Relaxed structures: I41md NbAs(001) on Fm-3m CdO(100)

5 cells of NbAs(001) on 5 of CdO(100), with [210] along [01-3]; the film is strained by −3.6% and −3.6% in the plane and +4.1% along its normal. The learned potential PET-MAD placed the film on the substrate, for up to three pairs of terminations. DFT then relaxed up to 6 Å on each side of the interface, with the rest of the substrate held and the rest of the film rigid, and the same atoms of each slab alone.

The interface (20 As, 50 Cd, 20 Nb and 50 O atoms), relaxed in r2SCAN+rVV10:
140
Lattice="3.3274 6.6548 0 -6.6548 3.3274 0 0 0 48" pbc="T T F"
O -3.328 3.326 7.044
O 0 3.326 7.044
O -3.328 6.654 7.044
O 0 6.654 7.044
O 3.327 6.654 7.044
Cd -1.663 1.662 7.051
Cd -4.99 4.989 7.051
Cd -1.663 4.989 7.051
Cd 1.665 4.989 7.051
Cd -1.663 8.317 7.051
O -1.668 1.662 9.387
Cd -3.33 3.325 9.375
Cd -0.003 3.325 9.375
O -4.995 4.989 9.387
O -1.668 4.989 9.387
O 1.66 4.989 9.387
Cd -3.33 6.653 9.375
Cd -0.003 6.653 9.375
Cd 3.325 6.653 9.375
O -1.668 8.317 9.387
O 0 0 11.716
Cd -1.664 1.664 11.716
O -3.327 3.327 11.716
O 0 3.327 11.716
Cd -4.991 4.991 11.716
Cd -1.664 4.991 11.716
Cd 1.664 4.991 11.716
O -3.327 6.655 11.716
O 0 6.655 11.716
Cd -1.664 8.319 11.716
Cd 0 0 14.068
O -1.664 1.664 14.068
Cd -3.327 3.327 14.068
Cd 0 3.327 14.068
O -4.991 4.991 14.068
O -1.664 4.991 14.068
O 1.664 4.991 14.068
Cd -3.327 6.655 14.068
Cd 0 6.655 14.068
O -1.664 8.319 14.068
O 0 0 16.421
Cd -1.664 1.664 16.421
O -3.327 3.327 16.421
O 0 3.327 16.421
Cd -4.991 4.991 16.421
Cd -1.664 4.991 16.421
Cd 1.664 4.991 16.421
O -3.327 6.655 16.421
O 0 6.655 16.421
Cd -1.664 8.319 16.421
Cd 0 0 18.774
O -1.664 1.664 18.774
Cd -3.327 3.327 18.774
Cd 0 3.327 18.774
O -4.991 4.991 18.774
O -1.664 4.991 18.774
O 1.664 4.991 18.774
Cd -3.327 6.655 18.774
Cd 0 6.655 18.774
O -1.664 8.319 18.774
O 0 0 21.127
Cd -1.664 1.664 21.127
O -3.327 3.327 21.127
O 0 3.327 21.127
Cd -4.991 4.991 21.127
Cd -1.664 4.991 21.127
Cd 1.664 4.991 21.127
O -3.327 6.655 21.127
O 0 6.655 21.127
Cd -1.664 8.319 21.127
Cd 0 0 23.48
O -1.664 1.664 23.48
Cd -3.327 3.327 23.48
Cd 0 3.327 23.48
O -4.991 4.991 23.48
O -1.664 4.991 23.48
O 1.664 4.991 23.48
Cd -3.327 6.655 23.48
Cd 0 6.655 23.48
O -1.664 8.319 23.48
Cd -1.676 1.668 25.792
Cd -4.974 5.028 25.754
Cd -1.654 4.989 25.786
Cd 1.665 4.976 25.808
O 3.26 6.647 25.76
Cd -1.649 8.298 25.788
O 0.042 3.33 25.947
O -3.358 3.344 25.961
O 0.036 6.649 26.013
O -3.344 6.661 25.992
Cd -6.224 3.425 27.925
Cd -3.026 3.507 28.221
Cd -0.243 6.289 28.243
Cd -0.271 3.085 28.273
Cd -3.127 6.73 28.311
O 1.34 4.621 28.921
O -4.731 5.021 28.881
O -0.056 8.213 29.398
O -0.855 0.958 29.549
O -2.594 8.704 29.598
Nb -2.04 2.406 30.727
Nb 0.62 4.571 30.718
Nb -4.029 5.141 30.728
Nb -1.385 7.291 30.731
Nb 3.249 6.517 30.968
As -1.712 4.846 31.816
As 0.355 2.26 31.912
As -3.78 7.435 31.927
As -4.331 2.921 31.959
As 0.882 6.794 31.973
Nb -1.043 1.202 33.899
Nb -3.014 3.855 33.908
Nb -0.422 5.848 33.916
Nb -5.047 6.514 33.942
Nb -2.39 8.504 33.899
As -0.713 3.523 34.983
As -5.374 4.173 34.971
As 1.94 5.531 34.971
As -2.725 6.181 34.982
As -0.053 8.181 34.974
Nb 0.279 2.19 36.976
Nb -4.38 2.856 36.976
Nb -1.718 4.852 36.976
Nb 0.944 6.849 36.976
Nb -3.714 7.514 36.976
As -2.05 2.523 38.024
As 0.611 4.52 38.024
As -4.047 5.185 38.024
As -1.385 7.181 38.024
As -3.381 9.843 38.024
Nb -0.718 3.527 40.021
Nb -5.376 4.192 40.021
Nb 1.944 5.523 40.021
Nb -2.715 6.189 40.021
Nb -0.053 8.185 40.021
As -1.054 1.196 41.05
As -3.051 3.858 41.05
As -0.389 5.854 41.05
As -5.047 6.52 41.05
As -2.385 8.516 41.05

The strained slab of I41md NbAs(001) alone (20 As and 20 Nb atoms), relaxed in r2SCAN+rVV10:
40
Lattice="3.3274 6.6548 0 -6.6548 3.3274 0 0 0 23.04" pbc="T T F"
Nb -2.038 2.515 6.418
Nb 0.623 4.511 6.418
Nb -4.035 5.177 6.418
Nb -1.373 7.173 6.418
Nb -3.369 9.835 6.418
As 0.291 2.182 7.39
As -4.368 2.848 7.39
As -1.706 4.844 7.39
As 0.956 6.841 7.39
As -3.702 7.506 7.39
Nb -1.04 1.184 9.38
Nb -3.037 3.846 9.38
Nb -0.375 5.843 9.38
Nb -5.033 6.508 9.38
Nb -2.371 8.505 9.38
As -0.707 3.514 10.446
As -5.366 4.179 10.446
As 1.954 5.51 10.446
As -2.704 6.175 10.446
As -0.042 8.172 10.446
Nb 0.291 2.183 12.435
Nb -4.367 2.849 12.435
Nb -1.705 4.845 12.435
Nb 0.957 6.841 12.435
Nb -3.702 7.507 12.435
As -2.038 2.516 13.482
As 0.624 4.512 13.482
As -4.035 5.178 13.482
As -1.373 7.174 13.482
As -3.369 9.836 13.482
Nb -0.706 3.52 15.479
Nb -5.364 4.185 15.479
Nb 1.956 5.516 15.479
Nb -2.702 6.181 15.479
Nb -0.04 8.178 15.479
As -1.042 1.188 16.508
As -3.038 3.85 16.508
As -0.376 5.847 16.508
As -5.035 6.512 16.508
As -2.373 8.509 16.508
